Relaxed structures: HgMnO3

One point defect at a time was put into HgMnO3: Mn vacancy; Hg-on-Mn antisite. The perfect cell has 40 atoms. Its lattice was held, and the atoms relaxed.

HgMnO3 (Pm-3m), spin-polarized, relaxed in PBE (VASP):
{"group": "Pm-3m", "cell": {"a": 3.81}, "sites": [["Hg", "1a", 0, 0, 0], ["Mn", "1b", 0.5, 0.5, 0.5], ["O", "3c", 0, 0.5, 0.5]]}

HgMnO3 (Pm-3m), spin-polarized, relaxed in PBE+U (our DFT code):
{"group": "Pm-3m", "cell": {"a": 3.848}, "sites": [["Hg", "1a", 0, 0, 0], ["Mn", "1b", 0.5, 0.5, 0.5], ["O", "3c", 0, 0.5, 0.5]]}

A neutral Mn vacancy in HgMnO3 (Pm-3m), 40-atom cell, spin-polarized, relaxed in PBE (VASP):
{"group": "Pm-3m", "cell": {"a": 7.62}, "sites": [["Hg", "8g", 0.236, 0.236, 0.236], ["Mn", "1b", 0.5, 0.5, 0.5], ["Mn", "3c", 0, 0.5, 0.5], ["Mn", "3d", 0, 0, 0.5], ["O", "6e", 0, 0, 0.2667], ["O", "6f", 0.2502, 0.5, 0.5], ["O", "12h", 0, 0.2518, 0.5]]}

A neutral Mn vacancy in HgMnO3 (Pm-3m), 40-atom cell, spin-polarized, relaxed in PBE+U (our DFT code):
{"group": "Pm-3m", "cell": {"a": 7.695}, "sites": [["Hg", "8g", 0.2291, 0.2291, 0.2291], ["Mn", "1b", 0.5, 0.5, 0.5], ["Mn", "3c", 0, 0.5, 0.5], ["Mn", "3d", 0, 0, 0.5], ["O", "6e", 0, 0, 0.2601], ["O", "6f", 0.2502, 0.5, 0.5], ["O", "12h", 0, 0.2508, 0.5]]}

A neutral Mn vacancy in HgMnO3 (Pm-3m), 40-atom cell, spin-polarized, relaxed in r2SCAN (our DFT code):
{"group": "Pm-3m", "cell": {"a": 7.521}, "sites": [["Hg", "8g", 0.2341, 0.2341, 0.2341], ["Mn", "1b", 0.5, 0.5, 0.5], ["Mn", "3c", 0, 0.5, 0.5], ["Mn", "3d", 0, 0, 0.5], ["O", "6e", 0, 0, 0.2626], ["O", "6f", 0.2498, 0.5, 0.5], ["O", "12h", 0, 0.2511, 0.5]]}

A neutral Hg-on-Mn antisite in HgMnO3 (Pm-3m), 40-atom cell, spin-polarized, relaxed in PBE (VASP):
{"group": "Pm-3m", "cell": {"a": 7.62}, "sites": [["Hg", "1a", 0, 0, 0], ["Hg", "8g", 0.2544, 0.2544, 0.2544], ["Mn", "1b", 0.5, 0.5, 0.5], ["Mn", "3c", 0, 0.5, 0.5], ["Mn", "3d", 0, 0, 0.5], ["O", "6e", 0, 0, 0.2709], ["O", "6f", 0.2504, 0.5, 0.5], ["O", "12h", 0, 0.2518, 0.5]]}

A neutral Hg-on-Mn antisite in HgMnO3 (Pm-3m), 40-atom cell, spin-polarized, relaxed in PBE+U (our DFT code):
{"group": "Pm-3m", "cell": {"a": 7.695}, "sites": [["Hg", "1a", 0, 0, 0], ["Hg", "8g", 0.254, 0.254, 0.254], ["Mn", "1b", 0.5, 0.5, 0.5], ["Mn", "3c", 0, 0.5, 0.5], ["Mn", "3d", 0, 0, 0.5], ["O", "6e", 0, 0, 0.2629], ["O", "6f", 0.2501, 0.5, 0.5], ["O", "12h", 0, 0.2512, 0.5]]}

A neutral Hg-on-Mn antisite in HgMnO3 (Pm-3m), 40-atom cell, spin-polarized, relaxed in r2SCAN (our DFT code):
{"group": "Pm-3m", "cell": {"a": 7.521}, "sites": [["Hg", "1a", 0, 0, 0], ["Hg", "8g", 0.2539, 0.2539, 0.2539], ["Mn", "1b", 0.5, 0.5, 0.5], ["Mn", "3c", 0, 0.5, 0.5], ["Mn", "3d", 0, 0, 0.5], ["O", "6e", 0, 0, 0.2641], ["O", "6f", 0.2506, 0.5, 0.5], ["O", "12h", 0, 0.2515, 0.5]]}
